Relaxed structures: amorphous Ge45Sb22Se33

A learned potential made each cell by melting and quenching, and DFT then relaxed it at 0 K.

A cell of the glass, with its volume free (Ge45Sb22Se33), relaxed in r2SCAN+rVV10:
100
Lattice="14.0527 0 0 0 14.0527 0 0 0 14.0527" pbc="T T T"
Se 1.856 5.946 0.177
Ge 4.39 1.489 0.379
Se 5.749 9.136 0.43
Ge 6.731 2.24 0.522
Ge 10.379 7.997 0.508
Ge 12.336 4.07 0.83
Se 13.043 12.253 0.781
Ge 10.114 3.054 0.924
Sb 10.19 0.398 1.04
Ge 8.421 6.622 1.172
Sb 0.776 0.052 1.394
Ge 6.91 12.253 1.739
Se 2.699 2.642 1.763
Ge 7.716 0.495 2.001
Se 3.05 10.762 2.07
Ge 6.519 7.764 2.23
Se 13.303 7.506 2.438
Ge 8.939 4.573 2.47
Sb 11.459 9.303 2.644
Se 8.604 10.824 2.74
Sb 4.341 6.384 2.96
Ge 12.805 11.715 3.123
Ge 12.963 3.864 3.205
Ge 4.961 11.904 3.186
Ge 13.504 1.421 3.323
Ge 1.287 12.111 3.278
Sb 6.548 3.841 3.422
Ge 3.421 8.884 3.746
Sb 4.223 0.281 3.943
Sb 11.331 0.082 4.02
Ge 7.262 9.256 3.993
Sb 1.263 4.949 4.051
Ge 7.84 1.643 4.159
Sb 10.692 4.694 4.49
Ge 0.106 7.282 4.631
Se 1.487 9.133 5.148
Ge 10.03 2.163 5.16
Ge 10.759 8.885 5.258
Sb 5.163 10.243 5.291
Sb 2.443 12.917 5.625
Ge 6.227 0.618 5.716
Sb 0.68 1.112 5.701
Se 4.544 6.223 5.669
Sb 8.491 7.623 5.728
Se 9.186 12.68 5.895
Ge 6.352 4.559 6.091
Se 12.42 7.448 6.263
Ge 12.486 13.91 6.549
Sb 1.598 3.732 6.643
Ge 10.61 10.901 6.741
Se 5.055 2.404 6.972
Se 13.136 4.041 7.202
Sb 13.206 11.439 7.183
Sb 6.9 12.331 7.151
Sb 9.049 1.855 7.755
Se 7.735 8.823 7.931
Se 9.663 4.31 8.211
Se 3.059 8.792 8.317
Ge 7.473 5.431 8.352
Ge 11.428 0.887 8.545
Ge 4.076 6.52 8.503
Ge 9.352 10.372 8.818
Sb 0.31 8.268 8.99
Ge 1.568 13.097 8.954
Ge 13.131 2.549 9.127
Se 1.255 1.535 9.418
Sb 6.119 1.747 9.361
Se 8.028 12.27 9.503
Se 11.683 7.641 9.704
Ge 12.484 11.474 9.816
Ge 4.752 9.751 9.958
Se 6.348 4.139 10.125
Se 3.688 13.245 10.148
Se 5.719 7.39 10.231
Se 11.309 13.454 10.413
Se 2.758 5.383 10.458
Ge 0.466 6.118 10.602
Ge 10.896 9.667 10.662
Ge 13 4.152 10.963
Se 0.424 11.959 11.152
Ge 1.055 9.599 11.257
Sb 10.65 5.399 11.388
Ge 2.407 0.274 11.985
Se 3.31 9.403 12.05
Ge 4.096 6.829 12.201
Ge 9.57 0.88 12.301
Se 3.672 2.658 12.344
Ge 7.041 8.512 12.434
Se 7.045 0.648 12.538
Se 9.291 3.386 12.709
Ge 9.444 9.411 12.682
Ge 14.046 6.832 12.93
Sb 13.554 2.522 13.063
Se 7.479 6.191 13.06
Sb 6.67 12.079 13.129
Se 9.348 11.727 13.199
Se 13.953 9.175 13.286
Ge 1.855 3.569 13.748
Ge 11.823 6.159 13.708
Se 3.85 13.266 13.888

A cell of the glass, with its volume free (Ge45Sb22Se33), relaxed in r2SCAN+rVV10:
100
Lattice="13.8661 0 0 0 13.8661 0 0 0 13.8661" pbc="T T T"
Sb 6.714 12.16 0.111
Se 9.26 12.945 0.324
Ge 6.331 2.48 0.657
Ge 2.096 3.206 0.785
Ge 13.144 7.786 1.093
Sb 12.58 12.5 1.124
Ge 7.128 9.72 1.162
Se 3.26 13.83 1.232
Sb 11.353 9.834 1.413
Ge 5.63 0.261 1.68
Sb 8.833 5.953 1.91
Sb 10.676 1.414 2.013
Ge 8.399 3.004 1.951
Ge 3.16 8.624 1.978
Ge 2.389 6.253 2.053
Sb 4.266 4.298 2.179
Ge 9.085 8.785 2.49
Se 0.665 2.535 2.742
Ge 5.488 8.802 2.728
Ge 0.395 12.312 3.148
Ge 1.94 0.501 3.216
Sb 6.355 6.298 3.336
Ge 1.827 10.281 3.266
Sb 0.148 6.223 3.456
Se 10.24 12.371 3.796
Ge 5.621 0.654 4.12
Se 7.234 2.65 4.151
Sb 11.395 3.04 4.318
Ge 0.486 8.638 4.542
Se 3.46 11.476 4.554
Ge 5.898 10.319 4.67
Ge 3.66 3.66 4.785
Se 12.105 9.291 4.868
Se 8.414 9.359 4.89
Ge 3.38 1.201 5.119
Sb 12.425 11.92 5.216
Ge 9.25 1.935 5.415
Ge 6.657 12.668 5.363
Se 1.691 4.946 5.547
Ge 7.695 7.094 5.56
Ge 9.035 13.328 5.613
Se 12.702 1.196 5.675
Se 9.759 6.043 6.052
Se 5.314 4.244 6.44
Ge 3.032 6.675 6.696
Se 1.426 8.58 6.775
Se 5.434 9.449 6.877
Ge 5.586 6.922 6.981
Ge 2.982 10.719 7.064
Se 0.929 12.531 7.289
Ge 2.922 0.227 7.514
Se 9.208 3.081 7.494
Se 12.838 5.967 7.669
Ge 12.852 2.425 7.846
Sb 5.571 12.453 7.825
Ge 10.766 7.546 7.898
Sb 10.206 12.734 7.886
Sb 1.724 2.587 8.072
Sb 5.916 1.324 8.555
Ge 8.017 11.475 8.715
Ge 2.898 5.894 9.043
Sb 8.747 1.109 9.122
Ge 4.167 3.684 9.094
Se 8.373 9.174 9.33
Ge 11.631 4.331 9.374
Ge 5.151 6.934 9.523
Ge 0.488 6.352 9.598
Se 12.443 10.048 9.584
Se 12.762 0.696 9.813
Se 2.624 9.835 9.786
Ge 0.943 11.848 9.774
Se 6.543 5.005 9.937
Se 9.976 6.282 10.156
Ge 1.236 1.716 10.612
Ge 6.354 8.843 10.628
Se 2.704 13.548 10.575
Sb 4.731 11.063 10.659
Ge 13.381 8.222 10.907
Se 7.905 12.485 10.934
Se 13.574 4.558 10.968
Sb 5.262 0.791 11.357
Sb 10.861 1.865 11.363
Se 3.781 2.975 11.664
Ge 11.722 11.222 11.66
Ge 11.247 7.475 11.84
Ge 10.045 13.151 11.901
Se 7.483 2.276 12.266
Ge 5.957 4.36 12.366
Sb 9.93 9.581 12.763
Sb 0.282 11.604 12.818
Se 4.454 7.025 12.883
Ge 6.616 8.178 13.066
Ge 0.538 8.933 13.058
Se 3.991 10.973 13.185
Sb 0.766 1.314 13.282
Se 8.117 6.248 13.262
Ge 2.986 8.845 13.443
Sb 12.209 2.791 13.786
Se 1.437 5.44 13.84
Se 11.663 6.217 13.854

A cell of the glass, with its volume free (Ge45Sb22Se33), relaxed in r2SCAN+rVV10:
100
Lattice="14.0106 0 0 0 14.0106 0 0 0 14.0106" pbc="T T T"
Ge 13.618 3.005 0.116
Se 12.452 12.193 0.196
Ge 13.685 10.115 0.294
Se 3.29 10.156 0.351
Se 7.045 11.267 0.806
Se 1.004 1.103 1.01
Sb 5.791 1.079 1.302
Ge 11.549 6.574 1.545
Sb 10.041 1.686 1.928
Se 6.761 3.441 2.044
Ge 13.542 13.343 2.001
Se 9.846 8.116 2.064
Ge 1.402 9.914 2.137
Se 2.449 4.552 2.227
Se 10.609 4.495 2.341
Ge 0.009 4.343 2.441
Se 9.949 12.896 2.394
Sb 5.805 7.367 2.521
Se 13.596 6.812 2.689
Ge 6.453 9.941 2.675
Se 1.303 12.196 3.012
Sb 3.753 2.495 3.245
Sb 3.002 7.592 3.299
Se 4.837 11.577 3.446
Ge 11.736 0.299 3.501
Ge 6.113 13.644 3.705
Se 12.44 10.092 3.921
Ge 8.351 12.594 4.169
Ge 10.458 8.789 4.299
Ge 8.287 10.122 4.354
Sb 7.41 5.109 4.628
Ge 11.239 4.415 4.674
Sb 13.52 2.959 4.85
Se 2.555 1.086 5.106
Ge 4.999 4.033 5.074
Sb 9.164 2.85 5.249
Ge 3.253 5.758 5.217
Sb 3.749 9.296 5.586
Ge 11.094 6.731 5.695
Ge 4.813 0.452 5.818
Ge 12.288 11.495 5.885
Ge 1.063 4.882 5.989
Ge 11.538 13.895 6.041
Se 7.254 9.857 6.439
Se 9.079 13.352 6.355
Sb 13.669 7.13 6.591
Se 0.399 11.819 6.868
Ge 5.276 2.598 7.044
Se 7.181 6.246 7.023
Se 4.562 12.375 6.963
Se 3.748 7.147 7.127
Sb 1.445 9.46 7.275
Se 11.014 10.026 7.316
Sb 13.639 1.701 7.731
Ge 8.882 11.106 7.664
Ge 9.468 3.482 7.777
Sb 9.607 6.202 7.923
Ge 1.256 3.75 8.16
Ge 7.195 2.848 8.551
Ge 3.454 2.79 8.672
Ge 11.361 2.382 8.964
Ge 4.904 13.143 9.208
Sb 12.778 6.411 9.253
Sb 7.417 0.271 9.385
Sb 5.989 8.775 9.721
Ge 3.101 0.668 9.834
Ge 8.424 10.044 9.892
Se 10.649 0.432 10.156
Ge 0.877 5.058 10.206
Se 2.98 6.267 10.237
Sb 12.874 9.044 10.388
Ge 4.205 4.221 10.558
Se 2.127 10.658 10.622
Sb 0.56 0.604 10.726
Ge 6.684 3.999 10.721
Se 11.589 3.837 10.846
Sb 4.798 11.121 11.019
Ge 10.261 8.561 11.051
Sb 8.591 6 11.279
Se 7.863 11.763 11.489
Ge 6.707 1.598 11.615
Ge 4.279 1.261 11.902
Ge 9.948 2.236 11.901
Ge 0.826 3.112 11.861
Ge 6.876 7.913 12.121
Ge 3.227 8.255 12.496
Ge 13.412 8.119 12.852
Ge 1.524 11.047 12.95
Sb 3.278 3.438 12.954
Ge 1.621 13.546 13.048
Se 10.381 9.834 13.101
Ge 8.022 9.957 13.095
Se 11.889 6.274 13.251
Se 4.034 13.364 13.322
Se 1.367 6.953 13.457
Se 7.772 0.611 13.554
Se 8.801 4.943 13.624
Ge 6.477 4.207 13.669
Se 11.639 1.513 13.815
Sb 5.178 6.727 13.815

A cell of the glass, with its volume free (Ge45Sb22Se33), relaxed in r2SCAN+rVV10:
100
Lattice="14.0363 0 0 0 14.0363 0 0 0 14.0363" pbc="T T T"
Se 7.328 3.894 0.103
Se 1.699 5.2 0.135
Se 3.836 0.932 0.31
Se 7.212 10.513 0.439
Ge 3.046 7.112 0.535
Ge 12.865 12.012 0.569
Sb 1.764 13.343 0.607
Se 11.897 3.363 0.849
Se 10.743 13.277 0.844
Se 10.061 7.019 0.996
Ge 5.147 4.315 1.068
Sb 7.973 1.62 1.175
Sb 1.678 9.205 1.221
Se 5.089 6.684 1.635
Ge 13.371 8.111 1.832
Ge 9.954 4.757 2.047
Sb 3.581 11.529 2.197
Ge 12.624 10.383 2.527
Ge 7.518 11.735 2.819
Se 5.476 13.425 2.865
Ge 11.026 0.705 2.988
Se 13.474 0.828 3.019
Sb 10.054 10.244 3.244
Ge 4.848 3.334 3.438
Se 7.791 6.04 3.603
Se 11.862 4.912 3.78
Sb 5.909 9.705 3.871
Sb 2.652 1.843 4.011
Ge 13.264 6.908 3.964
Se 1.241 5.693 4.122
Se 6.98 2.489 4.187
Ge 0.159 11.005 4.404
Se 1.832 9.218 4.568
Ge 0.964 13.438 4.583
Sb 10.611 12.628 4.764
Ge 7.539 7.928 5.039
Ge 4.542 0.213 5.057
Se 4.693 5.144 5.089
Ge 13.198 2.132 5.27
Se 8.176 13.35 5.262
Ge 9.799 8.804 5.478
Sb 10.424 2.098 5.572
Ge 7.169 4.603 5.56
Se 3.458 12.29 5.935
Sb 10.493 4.909 6.08
Ge 5.429 10.927 6.168
Sb 12.253 7.975 6.257
Ge 0.905 4.987 6.375
Ge 2.062 2.808 6.481
Se 13.621 14.018 6.524
Ge 13.162 10.494 6.576
Ge 2.314 8.842 6.93
Ge 7.484 11.918 7.065
Ge 5.362 1.462 7.162
Se 6.512 7.337 7.209
Ge 11.162 11.814 7.246
Ge 9.274 10.255 7.375
Sb 4.255 3.949 7.5
Ge 12.774 4.815 7.585
Se 2.091 6.607 7.78
Sb 4.804 9.154 8.025
Ge 10.845 1.753 8.148
Se 0.89 10.359 8.179
Ge 1.122 1.51 8.469
Se 8.957 3.168 8.735
Se 4.133 13.976 8.735
Ge 7.238 1.521 8.786
Ge 12.957 2.762 8.89
Ge 10.455 13.5 8.912
Sb 9.876 6.627 9.102
Ge 7.996 13.235 9.073
Sb 12.769 6.972 9.203
Se 1.98 3.698 9.745
Sb 9.068 9.261 9.854
Sb 11.781 10.181 10.246
Se 6.168 2.56 10.649
Sb 14.022 13.668 10.61
Se 6.995 11.882 10.771
Ge 4.419 0.953 10.862
Se 1.444 8.036 11.195
Ge 12.592 3.249 11.328
Sb 11.26 12.817 11.32
Se 4.673 5.801 11.459
Ge 12.122 5.749 11.641
Se 9.724 5.92 11.609
Se 10.457 2.049 11.665
Ge 2.588 2.447 11.662
Se 4.645 9.807 11.903
Sb 1.986 12.086 12.01
Ge 3.552 7.707 12.294
Sb 0.237 1.619 12.696
Ge 0.813 9.756 12.735
Ge 8.632 11.935 12.743
Ge 5.131 13.534 12.809
Se 7.513 0.193 12.977
Sb 12.172 9.728 13.021
Ge 3.632 4.249 13.066
Ge 12.168 7.116 13.899
Ge 5.008 11.187 13.895
Ge 10.424 1.78 14.011

A cell of the glass, with its volume free (Ge45Sb22Se33), relaxed in r2SCAN+rVV10:
100
Lattice="13.9913 0 0 0 13.9913 0 0 0 13.9913" pbc="T T T"
Ge 4.032 6.917 0.317
Se 10.461 9.401 0.312
Ge 12.549 11.81 0.34
Ge 6.018 0.686 0.388
Sb 0.61 3.587 0.509
Se 0.353 9.91 0.535
Se 7.314 2.662 0.587
Ge 10.92 5.043 0.672
Ge 4.026 9.332 1.071
Ge 2.56 1.973 1.256
Sb 11.461 2.577 1.411
Se 8.821 5.859 1.425
Se 12.59 6.571 1.521
Ge 9.039 1.344 1.602
Sb 1.837 13.283 1.648
Se 6.088 9.952 2.045
Sb 5.364 5.206 2.101
Se 5.807 13.673 2.494
Sb 1.962 10.113 2.74
Se 13.427 13.068 2.701
Ge 1.171 4.547 2.9
Se 9.319 11.859 2.897
Ge 3.441 3.514 3.007
Sb 1.729 7.176 3.637
Ge 8.088 13.938 3.575
Sb 9.304 4.812 3.723
Se 12.198 9.274 3.663
Ge 4.418 6.979 3.855
Se 7.229 3.25 4.024
Ge 13.718 11.033 4.03
Ge 5.57 9.175 4.223
Se 7.904 6.927 4.548
Se 12.505 1.723 4.551
Se 2.91 0.178 4.668
Ge 13.761 3.763 4.844
Se 3.459 10.164 5.241
Ge 9.443 11.338 5.216
Ge 3.52 2.516 5.313
Sb 12.093 5.752 5.418
Sb 10.609 8.904 5.747
Ge 7.048 10.449 5.833
Se 4.368 6.068 6.081
Ge 13.442 12.222 6.112
Ge 7.33 3.579 6.418
Ge 1.49 3.316 6.514
Sb 0.346 7.22 6.465
Ge 10.992 12.93 6.526
Ge 1.52 13.526 6.484
Ge 11.295 1.424 6.588
Ge 6.789 6.132 6.558
Sb 5.609 1.6 6.779
Ge 3.116 8.418 7.117
Ge 7.052 8.491 7.389
Ge 9.495 2.866 7.476
Ge 5.462 11.486 7.577
Ge 12.522 8.814 7.674
Ge 1.08 1.394 7.925
Sb 10.673 5.227 7.946
Ge 0.935 5.148 8.074
Ge 3.045 12.271 8.084
Ge 13.39 11 8.179
Ge 12.769 1.834 8.578
Se 5.062 9.233 8.664
Se 8.887 8.644 8.771
Se 1.71 10.379 8.822
Se 7.351 12.348 8.861
Sb 10.955 11.89 8.99
Se 2.999 5.62 9.188
Se 6.665 5.34 9.336
Sb 5.332 2.328 9.526
Sb 12.842 4.301 9.626
Ge 2.811 1.467 9.662
Ge 9.311 1.616 9.698
Se 11.9 7.781 9.822
Ge 8.797 6.415 10.094
Ge 7.163 0.36 10.177
Se 3.39 13.204 10.306
Sb 11.725 0.281 10.424
Sb 1.92 8.323 11.203
Se 1.579 2.695 11.323
Ge 0.639 12.461 11.291
Ge 2.924 4.709 11.433
Se 9.097 3.186 11.5
Ge 13.28 8.706 11.545
Sb 5.645 4.76 11.743
Se 12.518 10.981 11.717
Sb 5.226 7.605 11.985
Sb 9.217 9.897 11.993
Se 11.11 5.77 12.394
Ge 10.906 1.971 12.638
Sb 7.978 7.37 12.613
Ge 1.777 10.586 12.592
Ge 7.386 13.519 12.609
Se 7.127 11.161 12.869
Sb 1.638 6.263 13.256
Se 3.959 1.303 13.362
Ge 12.014 7.751 13.479
Se 0.28 13.696 13.469
Se 9.647 13.863 13.549
Se 3.864 11.186 13.555

A cell of the glass, with its volume free (Ge45Sb22Se33), relaxed in r2SCAN+rVV10:
100
Lattice="13.9001 0 0 0 13.9001 0 0 0 13.9001" pbc="T T T"
Ge 11.572 7.648 0.369
Se 3.655 11.525 0.438
Sb 10.87 11.956 0.62
Sb 11.565 1.861 0.841
Ge 6.137 5.413 0.754
Sb 13.069 4.296 0.943
Ge 10.667 5.453 0.858
Sb 5.88 8.158 0.877
Ge 3.574 5.562 0.964
Se 0.248 10.619 1.028
Se 1.259 0.169 1.177
Ge 10.085 9.429 1.162
Ge 5.406 12.78 1.547
Ge 3.008 1.723 1.557
Ge 8.138 1.101 1.785
Ge 2.699 7.737 2.086
Ge 2.421 10.292 2.109
Se 2.267 3.832 2.325
Ge 9.008 12.748 2.342
Ge 13.252 0.805 2.565
Se 0.42 7.193 2.624
Ge 9.893 2.521 2.8
Sb 7.095 10.991 2.939
Ge 12.945 9.255 3.108
Sb 9.436 5.16 3.197
Se 4.285 0.619 3.275
Ge 6.431 1.9 3.391
Sb 8.897 8.563 3.417
Sb 6.239 4.603 3.482
Ge 13.44 4.369 3.698
Se 12.725 12.639 3.661
Se 4.014 7.097 4.129
Ge 10.405 12.939 4.343
Sb 2.135 11.718 4.394
Se 13.648 2.054 4.521
Ge 3.644 4.609 4.576
Se 11.479 5.38 4.759
Ge 10.04 1.377 4.979
Ge 11.094 8.884 5.036
Se 0.212 10.085 5.119
Se 4.115 10.177 5.098
Sb 5.963 12.095 5.436
Sb 7.464 0.978 5.755
Sb 1.161 4.927 5.82
Ge 10.154 11.039 5.907
Sb 2.167 7.779 6.01
Se 7.025 8.287 6.081
Se 3 1.817 6.631
Ge 7.766 10.547 6.701
Se 8.367 4.771 6.951
Se 4.975 5.064 6.958
Ge 10.967 1.831 7.197
Se 1.354 12.455 7.359
Ge 8.332 7.067 7.7
Sb 10.761 8.124 7.677
Ge 3.651 13.61 7.745
Sb 12.356 5.743 7.937
Sb 11.467 12.096 8.018
Ge 10.325 4.029 8.098
Ge 3.786 6.857 8.113
Se 13.186 1.903 8.213
Ge 4.3 3.055 8.265
Se 9.783 0.128 8.412
Sb 6.898 2.221 8.448
Se 0.452 8.74 8.443
Se 4.206 10.26 8.744
Ge 1.887 10.63 8.812
Se 2.061 5.454 9.179
Sb 7.37 10.526 9.359
Se 6.633 13.772 9.693
Ge 7.343 7.872 9.793
Sb 10.17 10.361 9.881
Ge 0.488 13.413 9.973
Se 2.919 0.604 10.159
Ge 5.087 7.095 10.293
Ge 12.212 2.311 10.411
Se 10.015 3.324 10.398
Ge 0.916 7.294 10.37
Ge 3.366 3.775 10.64
Ge 12.662 6.061 10.561
Se 5.648 4.844 10.907
Ge 4.133 10.847 11.148
Se 1.609 11.199 11.155
Ge 4.779 13.309 11.171
Se 13.518 3.988 11.483
Se 12.611 0.391 11.707
Se 12.537 9.622 11.735
Ge 8.722 7.38 11.783
Ge 11.19 7.587 11.86
Sb 9.336 12.57 12.173
Ge 4.47 8.557 12.322
Ge 2.041 7.83 12.544
Se 7.24 11.177 12.828
Se 2.149 5.467 12.935
Sb 8.128 1.31 12.982
Sb 8.532 5.002 13.096
Ge 5.676 0.277 13.342
Ge 8.116 9.012 13.545
Se 4.385 2.301 13.629
Ge 13.785 8.625 13.628
